Relaxed point defects in Rb3Sb7Ga10 (I41md)

Each is one defect in a periodic cell, named by the atoms that it adds and removes. Nearby atoms may have rearranged, and its site needn't be the most stable one. Unless it was free, the lattice is the bulk crystal's, which may come from another functional.

One interstitial Sb atom (Ga40Rb12Sb29, charge -3), relaxed in r2SCAN+rVV10:
81
Lattice="11.6599 0 0 0 -11.6599 0 0 0 -16.4907" pbc="T T T"
Ga 1.256 -5.891 -16.361
Ga 10.407 -5.897 -16.359
Rb 5.818 -5.284 -15.748
Ga 8.172 -9.658 -15.571
Ga 3.531 -9.625 -15.555
Ga 3.522 -2.192 -15.576
Ga 8.167 -2.194 -15.579
Ga 2.321 -0.079 -15.07
Ga 9.397 -0.105 -15.07
Rb 0.009 -8.787 -14.488
Rb 0.011 -2.963 -14.494
Ga 9.478 -5.879 -14.051
Ga 2.177 -5.859 -14.045
Sb 3.588 -8.069 -13.366
Sb 8.087 -8.096 -13.375
Sb 3.583 -3.652 -13.315
Sb 8.084 -3.659 -13.323
Sb 1.491 -0.017 -12.498
Sb 10.217 -0.04 -12.492
Sb 0 -5.864 -12.385
Ga 5.838 -7.131 -12.269
Rb 5.805 -11.523 -12.153
Ga 5.84 -4.619 -12.201
Ga 2.111 -9.274 -11.448
Ga 9.565 -9.287 -11.45
Ga 2.102 -2.418 -11.424
Ga 9.571 -2.42 -11.424
Ga -0.001 -8.114 -10.917
Ga 0.007 -3.617 -10.913
Rb 2.924 -5.862 -10.384
Rb 8.74 -5.873 -10.382
Ga 5.829 -8.046 -9.953
Ga 5.848 -3.68 -9.912
Sb 3.643 -9.478 -9.282
Sb 8.017 -9.483 -9.278
Sb 3.665 -2.232 -9.272
Sb 8.034 -2.258 -9.239
Sb 11.633 -7.357 -8.358
Sb 0.008 -4.38 -8.356
Sb 5.834 -5.87 -8.279
Ga 4.607 -0.029 -8.127
Ga 7.082 -0.03 -8.117
Rb 0.035 -0.108 -7.816
Ga 2.376 -8.015 -7.397
Ga 9.258 -8.026 -7.357
Ga 2.398 -3.718 -7.369
Ga 9.265 -3.735 -7.331
Ga 3.527 -5.88 -6.946
Ga 8.119 -5.887 -6.903
Rb 5.816 -8.691 -6.135
Rb 5.815 -3.072 -6.102
Ga 3.7 -0.056 -5.824
Ga 7.97 -0.016 -5.802
Sb 2.161 -9.593 -5.279
Sb 9.511 -9.559 -5.19
Sb 2.232 -2.197 -5.17
Sb 9.458 -2.17 -5.184
Sb 3.414 -5.859 -4.337
Sb 7.912 -5.864 -4.277
Sb 5.837 -0.056 -4.112
Ga 0.021 -10.506 -3.997
Ga 0.02 -1.325 -3.983
Rb 11.525 -5.909 -3.46
Ga 3.586 -8.368 -3.267
Ga 8.098 -8.348 -3.229
Ga 3.673 -3.454 -3.188
Ga 8.035 -3.426 -3.208
Ga 5.847 -9.277 -2.689
Sb 5.663 -6.169 -2.62
Ga 5.841 -2.423 -2.594
Rb 3.018 -0.014 -2.055
Rb 8.676 -0.02 -2.05
Ga 0.044 -9.545 -1.697
Ga 0.019 -2.231 -1.671
Sb 9.534 -8.172 -0.97
Sb 2.194 -8.142 -0.96
Sb 2.194 -3.647 -0.968
Sb 9.49 -3.644 -0.98
Sb 5.857 -8.936 -0.074
Sb 5.842 -1.413 -0.12
Sb 0.027 -0.046 -0.021

One interstitial Sb atom (Ga40Rb12Sb29, charge +2, atomic moments summing to 0.5 μB), relaxed in r2SCAN+rVV10:
81
Lattice="11.6599 0 0 0 -11.6599 0 0 0 -16.4907" pbc="T T T"
Sb 11.63 -0.004 -16.429
Ga 1.232 -5.829 -16.324
Ga 10.397 -5.843 -16.301
Rb 5.893 -5.856 -15.975
Ga 8.22 -9.563 -15.498
Ga 3.399 -9.536 -15.543
Ga 3.411 -2.121 -15.537
Ga 8.223 -2.105 -15.501
Ga 2.257 -11.658 -15.065
Ga 9.387 -0.007 -14.995
Rb 11.658 -8.721 -14.417
Rb 11.65 -2.945 -14.413
Ga 2.171 -5.825 -14.021
Ga 9.483 -5.837 -13.994
Sb 3.607 -8.019 -13.363
Sb 3.607 -3.642 -13.354
Sb 8.073 -8.042 -13.323
Sb 8.062 -3.631 -13.325
Sb 1.493 -0.003 -12.537
Sb 10.213 -0.01 -12.452
Sb 0.008 -5.835 -12.351
Ga 5.833 -7.095 -12.217
Ga 5.836 -4.592 -12.211
Rb 5.815 -11.609 -11.997
Ga 2.123 -9.244 -11.452
Ga 9.573 -9.255 -11.403
Ga 2.121 -2.434 -11.447
Ga 9.565 -2.411 -11.409
Ga 0.008 -8.067 -10.887
Ga 0.009 -3.604 -10.886
Rb 2.941 -5.828 -10.344
Rb 8.727 -5.838 -10.338
Ga 5.836 -8.002 -9.907
Ga 5.846 -3.661 -9.909
Rb 0.516 -11.631 -9.206
Sb 3.633 -9.412 -9.239
Sb 8.038 -9.431 -9.217
Sb 3.643 -2.234 -9.244
Sb 8.033 -2.227 -9.227
Sb 11.643 -7.281 -8.315
Sb 11.655 -4.374 -8.316
Sb 5.817 -5.826 -8.24
Ga 4.557 -11.658 -8.105
Ga 7.058 -11.656 -8.136
Ga 2.402 -7.909 -7.322
Ga 9.236 -7.916 -7.308
Ga 9.224 -3.763 -7.347
Ga 2.398 -3.726 -7.318
Ga 3.587 -5.822 -6.778
Ga 8.033 -5.833 -6.766
Rb 5.802 -8.748 -6.217
Rb 5.807 -2.889 -6.223
Sb 10.98 -0.102 -6.04
Ga 3.629 -11.658 -5.794
Ga 7.97 -11.623 -5.82
Sb 2.225 -9.432 -5.124
Sb 9.363 -2.37 -5.072
Sb 2.259 -2.23 -5.104
Sb 9.331 -9.324 -5.023
Sb 4.339 -5.816 -4.205
Sb 7.258 -5.812 -4.179
Sb 5.802 -11.646 -4.098
Ga 0.001 -10.212 -3.884
Ga 0.039 -1.515 -3.848
Rb 0.018 -5.841 -3.705
Ga 3.708 -8.223 -3.179
Ga 3.7 -3.429 -3.165
Ga 7.842 -8.167 -3.043
Ga 7.788 -3.459 -3.016
Ga 5.792 -9.437 -2.611
Ga 5.734 -2.177 -2.614
Rb 2.888 -11.654 -2.057
Rb 8.728 0.001 -2.075
Ga 11.631 -9.491 -1.503
Ga 11.608 -2.197 -1.47
Sb 2.186 -8.052 -0.99
Sb 2.182 -3.612 -0.97
Sb 9.434 -8.053 -0.929
Sb 9.405 -3.624 -0.933
Sb 5.815 -10.199 -0.036
Sb 5.811 -1.448 -0.037

One interstitial Sb atom (Ga40Rb12Sb29, charge -2, atomic moments summing to 0.5 μB), loosely relaxed in r2SCAN+rVV10:
81
Lattice="11.6599 0 0 0 -11.6599 0 0 0 -16.4907" pbc="T T T"
Ga 1.257 -5.877 -16.369
Ga 10.408 -5.887 -16.362
Rb 5.848 -5.261 -15.735
Ga 8.177 -9.642 -15.562
Ga 3.514 -2.193 -15.569
Ga 8.182 -2.19 -15.579
Ga 3.514 -9.626 -15.546
Ga 2.308 -0.081 -15.055
Ga 9.397 -0.095 -15.067
Rb 0.008 -8.786 -14.485
Rb 0.013 -2.963 -14.492
Ga 2.178 -5.856 -14.053
Ga 9.483 -5.872 -14.052
Sb 3.583 -8.065 -13.36
Sb 8.095 -8.09 -13.358
Sb 3.592 -3.66 -13.323
Sb 8.081 -3.656 -13.331
Sb 1.466 -0.022 -12.487
Sb 10.205 -0.037 -12.488
Sb 0.002 -5.859 -12.388
Ga 5.834 -7.134 -12.265
Ga 5.841 -4.621 -12.212
Rb 5.806 -11.506 -12.147
Ga 2.11 -9.281 -11.441
Ga 9.57 -9.286 -11.436
Ga 2.104 -2.425 -11.426
Ga 9.573 -2.425 -11.426
Ga 0.005 -8.102 -10.928
Ga 0.01 -3.624 -10.914
Rb 2.933 -5.862 -10.394
Rb 8.731 -5.876 -10.389
Ga 5.831 -8.048 -9.947
Ga 5.845 -3.683 -9.919
Sb 3.642 -9.483 -9.272
Sb 8.025 -9.484 -9.263
Sb 3.658 -2.241 -9.266
Sb 8.034 -2.263 -9.246
Sb 11.649 -7.327 -8.366
Sb -0.001 -4.404 -8.351
Sb 5.839 -5.872 -8.282
Ga 4.612 -0.036 -8.132
Ga 7.087 -0.037 -8.121
Rb 0.032 -0.115 -7.812
Ga 2.395 -8.007 -7.39
Ga 9.267 -8.013 -7.356
Ga 2.402 -3.727 -7.366
Ga 9.258 -3.733 -7.327
Ga 3.539 -5.877 -6.96
Ga 8.117 -5.881 -6.913
Rb 5.824 -8.702 -6.147
Rb 5.822 -3.075 -6.104
Ga 3.715 -0.057 -5.83
Ga 7.982 -0.024 -5.812
Sb 2.199 -9.588 -5.246
Sb 9.505 -9.563 -5.192
Sb 2.237 -2.186 -5.173
Sb 9.458 -2.18 -5.165
Sb 3.355 -5.84 -4.36
Sb 7.874 -5.86 -4.292
Sb 5.844 -0.059 -4.124
Ga 0.032 -10.49 -3.99
Ga 0.023 -1.317 -3.98
Rb 11.489 -5.924 -3.443
Ga 3.592 -8.357 -3.238
Ga 8.106 -8.343 -3.231
Ga 3.676 -3.439 -3.195
Ga 8.033 -3.431 -3.2
Ga 5.865 -9.33 -2.707
Sb 5.611 -6.207 -2.686
Ga 5.846 -2.396 -2.595
Rb 8.7 -0.022 -2.051
Rb 3 -0.013 -2.049
Ga 0.036 -9.546 -1.688
Ga 0.022 -2.216 -1.668
Sb 9.53 -8.161 -0.973
Sb 2.181 -8.141 -0.952
Sb 2.2 -3.635 -0.975
Sb 9.498 -3.635 -0.985
Sb 5.847 -9.004 -0.098
Sb 5.845 -1.427 -0.102
Sb 0.024 -0.041 -0.012

Rb in place of one Ga atom (Ga39Rb13Sb28, charge +2), loosely relaxed in r2SCAN+rVV10:
80
Lattice="11.6599 0 0 0 -11.6599 0 0 0 -16.4907" pbc="T T T"
Rb 5.852 -6.087 -16.351
Ga 1.262 -5.836 -16.362
Ga 10.412 -5.839 -16.395
Ga 3.436 -9.558 -15.561
Ga 3.441 -2.117 -15.635
Ga 8.248 -2.1 -15.619
Ga 8.262 -9.58 -15.55
Ga 2.265 -0.009 -15.08
Ga 9.444 -0.018 -15.021
Rb 0.012 -8.725 -14.453
Rb 0.002 -2.926 -14.487
Ga 2.057 -5.875 -14.013
Ga 9.597 -5.896 -14.006
Sb 7.94 -3.79 -13.578
Sb 3.695 -3.757 -13.548
Sb 8.104 -8.056 -13.354
Sb 3.59 -8.012 -13.384
Sb 1.565 -11.616 -12.506
Sb 10.203 -0.037 -12.449
Rb 5.813 -11.045 -12.269
Sb 0.002 -5.657 -12.273
Ga 5.836 -7.167 -12.234
Ga 5.828 -4.674 -12.246
Ga 8.602 -2.033 -11.772
Ga 2.883 -2.11 -11.717
Ga 9.578 -9.268 -11.415
Ga 2.112 -9.219 -11.428
Ga 11.655 -7.989 -10.988
Rb 2.898 -5.853 -10.312
Rb 8.759 -5.856 -10.313
Rb 11.606 -2.656 -9.991
Ga 5.835 -8.069 -9.913
Ga 5.821 -3.738 -9.922
Sb 3.625 -9.469 -9.246
Sb 8.038 -9.494 -9.245
Sb 3.636 -2.307 -9.215
Sb 7.959 -2.281 -9.245
Sb 0.006 -7.399 -8.344
Sb 5.825 -5.898 -8.284
Ga 4.545 -0.031 -8.107
Ga 7.051 -0.025 -8.096
Rb 0.034 -11.156 -7.603
Ga 2.413 -7.988 -7.308
Ga 9.264 -8.013 -7.316
Sb 11.63 -4.823 -7.153
Ga 2.407 -3.819 -7.224
Ga 9.212 -3.797 -7.238
Ga 3.639 -5.911 -6.792
Ga 8.013 -5.921 -6.793
Rb 5.826 -8.798 -6.22
Rb 5.825 -2.939 -6.209
Ga 7.983 -11.657 -5.786
Ga 3.653 -0.003 -5.781
Sb 2.252 -9.458 -5.079
Sb 9.406 -9.473 -5.085
Sb 2.251 -2.195 -5.118
Sb 9.404 -2.184 -5.125
Sb 4.391 -5.852 -4.213
Sb 7.291 -5.854 -4.206
Sb 5.825 0 -4.133
Ga 0.007 -10.406 -3.965
Ga 11.654 -1.268 -4.018
Rb 0.015 -5.993 -3.531
Ga 7.931 -8.253 -3.163
Ga 3.739 -8.239 -3.161
Ga 3.739 -3.438 -3.198
Ga 7.928 -3.438 -3.197
Ga 5.831 -9.438 -2.652
Ga 5.83 -2.234 -2.693
Rb 2.9 -0.016 -2.124
Rb 8.773 -0.011 -2.117
Ga 0.019 -9.502 -1.657
Ga 0.007 -2.184 -1.689
Sb 2.212 -8.071 -0.98
Sb 9.473 -8.084 -0.985
Sb 2.207 -3.626 -1.023
Sb 9.475 -3.612 -1.021
Sb 5.852 -10.216 -0.079
Sb 5.84 -1.449 -0.134
Sb 0.012 -0.014 -0.015

Rb in place of one Ga atom (Ga39Rb13Sb28, charge -2), loosely relaxed in r2SCAN+rVV10:
80
Lattice="11.6599 0 0 0 -11.6599 0 0 0 -16.4907" pbc="T T T"
Ga 1.218 -5.847 -16.371
Ga 10.379 -5.848 -16.368
Rb 5.512 -5.859 -16.02
Ga 8.215 -9.582 -15.56
Ga 8.209 -2.116 -15.642
Ga 3.372 -9.601 -15.518
Ga 3.412 -2.152 -15.53
Ga 2.199 -0.044 -14.972
Ga 9.393 -0.035 -15.046
Rb 11.606 -8.755 -14.425
Rb 11.639 -2.929 -14.448
Ga 9.483 -5.824 -14.057
Ga 2.038 -5.898 -14.027
Sb 7.834 -3.741 -13.597
Sb 3.534 -8.059 -13.351
Sb 8.038 -8.005 -13.408
Sb 3.535 -3.735 -13.388
Sb 10.017 -0.039 -12.455
Sb 1.351 -0.015 -12.408
Rb 6.246 -11.107 -12.275
Sb 11.609 -5.726 -12.337
Ga 5.756 -4.663 -12.264
Ga 5.788 -7.151 -12.243
Ga 3.524 -1.513 -11.828
Ga 9.413 -2.609 -11.733
Ga 9.53 -9.233 -11.457
Ga 2.013 -9.27 -11.439
Ga 11.61 -7.989 -10.97
Rb 2.89 -5.862 -10.339
Rb 8.744 -5.832 -10.349
Rb 0.369 -2.727 -10.042
Ga 5.788 -8.078 -9.931
Ga 5.89 -3.71 -9.944
Sb 3.576 -9.521 -9.267
Sb 8.084 -2.23 -9.343
Sb 8.016 -9.458 -9.236
Sb 3.707 -2.306 -9.216
Sb 0 -7.351 -8.324
Sb 5.833 -5.903 -8.287
Ga 4.574 -0.06 -8.095
Ga 7.073 -0.047 -8.13
Rb 11.565 -11.143 -7.708
Ga 9.204 -3.719 -7.356
Ga 2.418 -8.008 -7.332
Ga 9.247 -7.957 -7.304
Ga 2.456 -3.796 -7.255
Sb 11.645 -4.767 -7.101
Ga 3.631 -5.91 -6.791
Ga 8.047 -5.838 -6.802
Rb 5.85 -2.933 -6.256
Rb 5.82 -8.808 -6.243
Ga 7.986 -11.649 -5.813
Ga 3.66 -0.012 -5.788
Sb 2.239 -9.476 -5.092
Sb 9.403 -9.454 -5.081
Sb 2.268 -2.207 -5.106
Sb 9.401 -2.19 -5.147
Sb 4.382 -5.873 -4.209
Sb 7.292 -5.847 -4.217
Sb 5.829 -0.016 -4.13
Ga 11.658 -10.43 -3.973
Ga 11.654 -1.283 -4.025
Rb -0.001 -6.02 -3.522
Ga 3.718 -8.258 -3.164
Ga 7.911 -8.253 -3.162
Ga 3.73 -3.447 -3.187
Ga 7.936 -3.434 -3.209
Ga 5.817 -9.447 -2.654
Ga 5.825 -2.256 -2.679
Rb 2.891 -0.033 -2.091
Rb 8.748 -0.021 -2.113
Ga 11.657 -9.517 -1.659
Ga 11.653 -2.192 -1.7
Sb 2.192 -8.094 -0.969
Sb 9.446 -8.087 -0.99
Sb 2.193 -3.619 -1.004
Sb 9.462 -3.615 -1.042
Sb 5.796 -10.215 -0.078
Sb 5.788 -1.457 -0.111
Sb 11.646 -0.026 -0.01

Rb in place of one Ga atom (Ga39Rb13Sb28, charge -1, atomic moments summing to 0.5 μB), loosely relaxed in r2SCAN+rVV10:
80
Lattice="11.6599 0 0 0 -11.6599 0 0 0 -16.4907" pbc="T T T"
Ga 10.385 -5.851 -16.372
Ga 1.225 -5.848 -16.368
Rb 5.448 -5.9 -16.122
Ga 8.229 -9.577 -15.563
Ga 3.422 -2.152 -15.556
Ga 8.219 -2.119 -15.633
Ga 3.392 -9.595 -15.528
Ga 9.397 -0.032 -15.056
Ga 2.224 -0.041 -14.992
Rb 11.637 -8.746 -14.432
Rb 11.643 -2.915 -14.436
Ga 2.045 -5.888 -14.019
Ga 9.537 -5.85 -14.046
Sb 7.887 -3.764 -13.577
Sb 3.546 -8.05 -13.356
Sb 8.064 -8.007 -13.403
Sb 3.577 -3.745 -13.427
Sb 10.081 -11.655 -12.484
Sb 1.453 -0.03 -12.416
Rb 6.167 -11.033 -12.299
Sb 11.62 -5.702 -12.315
Ga 5.774 -4.672 -12.263
Ga 5.806 -7.154 -12.243
Ga 3.538 -1.583 -11.826
Ga 9.051 -2.298 -11.73
Ga 2.039 -9.27 -11.44
Ga 9.53 -9.22 -11.433
Ga 11.631 -7.993 -10.976
Rb 2.884 -5.844 -10.326
Rb 8.744 -5.825 -10.338
Rb 0.235 -2.679 -10.083
Ga 5.796 -8.077 -9.93
Ga 5.852 -3.73 -9.936
Sb 3.589 -9.513 -9.264
Sb 8.031 -2.266 -9.281
Sb 8.022 -9.462 -9.229
Sb 3.672 -2.312 -9.222
Sb 0.003 -7.381 -8.333
Sb 5.827 -5.912 -8.283
Ga 4.563 -0.069 -8.102
Ga 7.063 -0.033 -8.122
Rb 11.601 -11.159 -7.648
Ga 2.423 -8.012 -7.328
Ga 9.251 -7.967 -7.3
Ga 2.45 -3.8 -7.259
Ga 9.221 -3.765 -7.313
Sb 11.657 -4.789 -7.152
Ga 3.629 -5.913 -6.788
Ga 8.033 -5.864 -6.795
Rb 5.819 -8.811 -6.236
Rb 5.836 -2.947 -6.242
Ga 3.663 -0.018 -5.788
Ga 7.992 -0.003 -5.808
Sb 2.245 -9.48 -5.088
Sb 9.405 -9.465 -5.081
Sb 2.265 -2.211 -5.11
Sb 9.403 -2.203 -5.139
Sb 4.385 -5.875 -4.207
Sb 7.289 -5.857 -4.208
Sb 5.833 -0.022 -4.13
Ga 0.002 -10.432 -3.969
Ga 11.656 -1.286 -4.022
Rb 0.004 -6.022 -3.545
Ga 3.727 -8.264 -3.16
Ga 7.915 -8.263 -3.159
Ga 3.731 -3.45 -3.187
Ga 7.933 -3.444 -3.2
Ga 5.825 -9.456 -2.651
Ga 5.827 -2.261 -2.679
Rb 2.898 -0.036 -2.092
Rb 8.759 -0.025 -2.114
Ga 0.002 -9.519 -1.657
Ga 11.651 -2.193 -1.696
Sb 2.197 -8.094 -0.972
Sb 9.454 -8.088 -0.991
Sb 2.192 -3.625 -1.007
Sb 9.461 -3.618 -1.028
Sb 5.815 -10.222 -0.077
Sb 5.804 -1.465 -0.114
Sb 11.656 -0.027 -0.007

Rb in place of one Sb atom (Ga40Rb13Sb27, charge +2), loosely relaxed in r2SCAN+rVV10:
80
Lattice="11.6599 0 0 0 -11.6599 0 0 0 -16.4907" pbc="T T T"
Sb 11.654 -0.058 -16.488
Ga 1.242 -5.885 -16.371
Ga 10.393 -5.893 -16.374
Rb 5.947 -5.981 -16.196
Ga 3.406 -9.62 -15.518
Ga 8.229 -9.623 -15.514
Ga 3.407 -2.153 -15.543
Ga 8.235 -2.146 -15.548
Ga 2.215 -0.057 -14.999
Ga 9.433 -0.06 -15.005
Rb 11.646 -2.987 -14.578
Rb 11.658 -8.804 -14.463
Ga 2.2 -5.874 -14.078
Ga 9.46 -5.887 -14.065
Sb 3.614 -3.686 -13.364
Sb 8.038 -3.681 -13.368
Sb 3.594 -8.072 -13.347
Sb 8.076 -8.088 -13.328
Sb 0.003 -5.923 -12.458
Sb 1.449 -0.038 -12.41
Sb 10.206 -0.044 -12.414
Ga 5.835 -4.652 -12.25
Ga 5.829 -7.157 -12.22
Rb 5.836 -11.328 -12.097
Ga 2.089 -9.259 -11.404
Ga 9.58 -9.254 -11.383
Ga 2.17 -2.461 -11.425
Ga 9.507 -2.457 -11.447
Ga 0.007 -3.646 -11.21
Ga 0.002 -8.028 -10.79
Rb 2.927 -5.863 -10.346
Rb 8.738 -5.852 -10.335
Ga 5.828 -8.016 -9.889
Ga 5.846 -3.703 -9.942
Sb 3.623 -9.441 -9.225
Sb 8.034 -9.426 -9.211
Sb 3.681 -2.253 -9.236
Sb 8.005 -2.237 -9.235
Rb 11.634 -10.593 -8.287
Sb 0.011 -6.885 -8.3
Sb 5.831 -5.858 -8.223
Ga 7.079 -11.655 -8.093
Rb 0.019 -2.377 -8.094
Ga 4.569 -0.002 -8.096
Ga 2.284 -7.982 -7.329
Ga 9.372 -7.96 -7.316
Ga 2.828 -3.821 -7.174
Ga 8.842 -3.803 -7.182
Ga 3.658 -6.061 -6.715
Ga 7.997 -6.031 -6.707
Rb 5.825 -8.826 -6.202
Rb 5.832 -2.875 -6.102
Ga 3.644 -0.015 -5.779
Ga 7.999 -0.006 -5.779
Sb 2.212 -9.484 -5.102
Sb 9.434 -9.478 -5.102
Sb 2.265 -2.241 -5.088
Sb 9.391 -2.228 -5.089
Sb 4.37 -5.885 -4.139
Sb 7.261 -5.878 -4.141
Sb 5.822 -0.015 -4.108
Ga 11.656 -10.442 -3.984
Ga 11.651 -1.282 -3.973
Rb 11.65 -6.148 -3.701
Ga 3.713 -8.295 -3.149
Ga 7.933 -8.302 -3.149
Ga 3.736 -3.451 -3.145
Ga 7.915 -3.453 -3.148
Ga 5.825 -9.465 -2.627
Ga 5.823 -2.243 -2.64
Rb 2.89 -0.045 -2.079
Rb 8.752 -0.038 -2.08
Ga 0.001 -9.553 -1.651
Ga 11.651 -2.241 -1.673
Sb 2.194 -8.131 -0.96
Sb 9.452 -8.132 -0.966
Sb 2.195 -3.655 -0.989
Sb 9.446 -3.646 -0.986
Sb 5.823 -10.259 -0.056
Sb 5.812 -1.501 -0.062

Rb in place of one Sb atom (Ga40Rb13Sb27, charge +4), relaxed in r2SCAN+rVV10:
80
Lattice="11.6599 0 0 0 -11.6599 0 0 0 -16.4907" pbc="T T T"
Sb 11.642 -11.627 -16.473
Sb 5.844 -10.266 -16.486
Ga 10.192 -5.834 -16.355
Ga 0.955 -5.624 -16.192
Rb 6.577 -5.43 -15.898
Ga 8.231 -9.566 -15.468
Ga 3.42 -2.207 -15.544
Ga 8.239 -2.076 -15.509
Ga 3.617 -9.949 -15.06
Ga 9.427 -11.649 -14.979
Ga 2.141 -0.197 -14.938
Rb 0.002 -8.728 -14.439
Rb 11.586 -2.851 -14.353
Ga 2.148 -5.813 -14.005
Ga 9.496 -5.819 -13.94
Sb 3.623 -7.988 -13.333
Sb 8.073 -8.03 -13.318
Sb 3.612 -3.662 -13.34
Sb 8.091 -3.57 -13.278
Sb 10.196 -11.644 -12.405
Sb 1.434 -0.015 -12.376
Sb 0.006 -5.82 -12.343
Ga 5.863 -7.044 -12.213
Ga 5.856 -4.552 -12.191
Rb 5.937 -0.145 -11.853
Ga 2.086 -9.233 -11.411
Ga 9.569 -9.235 -11.397
Ga 2.12 -2.437 -11.398
Ga 9.577 -2.377 -11.355
Ga 11.646 -8.045 -10.888
Ga 0.01 -3.597 -10.868
Rb 2.938 -5.82 -10.331
Rb 8.732 -5.823 -10.307
Ga 5.837 -8.008 -9.924
Ga 5.843 -3.657 -9.88
Sb 3.641 -9.431 -9.271
Sb 8.044 -9.432 -9.232
Sb 3.636 -2.237 -9.227
Sb 8.042 -2.246 -9.183
Sb 11.634 -7.279 -8.323
Sb 11.646 -4.383 -8.306
Sb 5.837 -5.832 -8.246
Rb 11.495 -0.134 -8.248
Ga 7.1 -11.657 -8.1
Ga 4.597 -0.006 -8.149
Ga 2.411 -7.909 -7.391
Ga 9.231 -7.928 -7.294
Ga 2.391 -3.723 -7.315
Ga 9.237 -3.732 -7.262
Ga 3.593 -5.824 -6.824
Ga 8.041 -5.829 -6.747
Rb 5.866 -8.809 -6.338
Rb 5.82 -2.903 -6.224
Ga 7.978 -11.639 -5.769
Ga 3.652 -0.067 -5.845
Sb 2.143 -9.552 -5.319
Sb 9.372 -9.429 -5.07
Sb 2.204 -2.223 -5.113
Sb 9.4 -2.179 -5.091
Sb 4.334 -5.881 -4.254
Rb 11.441 -5.54 -4.333
Sb 7.224 -5.826 -4.189
Ga 11.626 -10.449 -4.073
Sb 5.792 -0.029 -4.112
Ga 11.639 -1.319 -3.958
Ga 3.784 -8.456 -3.609
Ga 7.851 -8.222 -3.158
Ga 3.687 -3.432 -3.192
Ga 7.901 -3.423 -3.177
Ga 5.804 -9.509 -2.597
Ga 5.794 -2.266 -2.641
Rb 8.681 -0.062 -2.069
Rb 2.851 -0.013 -2.091
Ga 11.459 -9.539 -1.752
Ga 11.649 -2.165 -1.628
Sb 9.339 -8.089 -0.953
Sb 2.157 -3.61 -0.976
Sb 9.431 -3.557 -0.992
Rb 3.769 -7.044 -0.631
Sb 5.803 -1.494 -0.062

Rb in place of one Sb atom (Ga40Rb13Sb27, charge -2), loosely relaxed in r2SCAN+rVV10:
80
Lattice="11.6599 0 0 0 -11.6599 0 0 0 -16.4907" pbc="T T T"
Ga 1.263 -5.818 -16.269
Ga 10.402 -5.822 -16.274
Rb 5.862 -5.793 -15.995
Ga 8.237 -9.561 -15.552
Ga 3.413 -2.105 -15.558
Ga 8.252 -2.1 -15.56
Ga 3.426 -9.563 -15.545
Ga 2.227 -11.657 -15.04
Ga 9.435 -11.659 -15.047
Rb 11.652 -2.922 -14.451
Rb 0.014 -8.7 -14.429
Ga 2.139 -5.794 -13.942
Ga 9.521 -5.805 -13.944
Sb 3.61 -8.015 -13.381
Sb 8.062 -8.025 -13.389
Sb 3.556 -3.594 -13.333
Sb 8.093 -3.593 -13.333
Sb 1.449 -0.012 -12.471
Sb 10.212 -0.024 -12.47
Ga 5.832 -7.039 -12.285
Ga 5.83 -4.553 -12.291
Sb 11.654 -5.699 -12.178
Rb 5.839 -11.399 -11.924
Ga 2.104 -9.256 -11.476
Ga 9.556 -9.252 -11.478
Ga 1.988 -2.434 -11.341
Ga 9.653 -2.422 -11.338
Ga 11.653 -8.094 -10.973
Rb 2.915 -5.859 -10.333
Rb 8.729 -5.856 -10.335
Ga 11.652 -3.577 -10.167
Ga 5.827 -7.929 -9.969
Ga 5.83 -3.629 -10.004
Sb 3.782 -2.046 -9.409
Sb 7.874 -2.045 -9.377
Sb 7.986 -9.355 -9.292
Sb 3.663 -9.348 -9.283
Sb 11.657 -8.48 -8.388
Sb 5.828 -5.765 -8.292
Ga 4.567 -11.54 -8.102
Ga 7.056 -11.539 -8.101
Rb 0.009 -0.521 -7.976
Ga 9.384 -3.55 -7.768
Ga 2.303 -3.541 -7.736
Ga 2.374 -7.888 -7.364
Ga 9.271 -7.894 -7.362
Ga 3.505 -5.684 -6.908
Ga 8.159 -5.673 -6.904
Rb 11.652 -5.397 -6.503
Rb 5.819 -8.693 -6.263
Rb 5.831 -2.836 -6.319
Ga 3.602 -11.623 -5.814
Ga 8.024 -11.632 -5.814
Sb 9.459 -2.235 -5.25
Sb 2.203 -2.232 -5.237
Sb 2.239 -9.373 -5.102
Sb 9.394 -9.405 -5.109
Sb 4.35 -5.809 -4.306
Sb 7.307 -5.792 -4.307
Sb 5.822 -11.627 -4.154
Ga 11.658 -10.364 -4.022
Ga 11.653 -1.238 -4.046
Ga 3.724 -8.194 -3.179
Ga 7.93 -8.19 -3.184
Ga 3.707 -3.407 -3.245
Ga 7.952 -3.407 -3.247
Rb 0.013 -6.013 -3.096
Ga 5.83 -9.388 -2.662
Ga 5.826 -2.226 -2.708
Rb 8.77 -11.656 -2.153
Rb 2.882 -0.002 -2.15
Ga 0.005 -9.478 -1.673
Ga 11.652 -2.169 -1.716
Sb 2.221 -8.053 -0.952
Sb 9.447 -8.044 -0.962
Sb 2.205 -3.607 -1.003
Sb 9.448 -3.603 -1.004
Sb 5.833 -10.212 -0.097
Sb 5.827 -1.467 -0.107
Sb 0.001 -11.653 -0.024
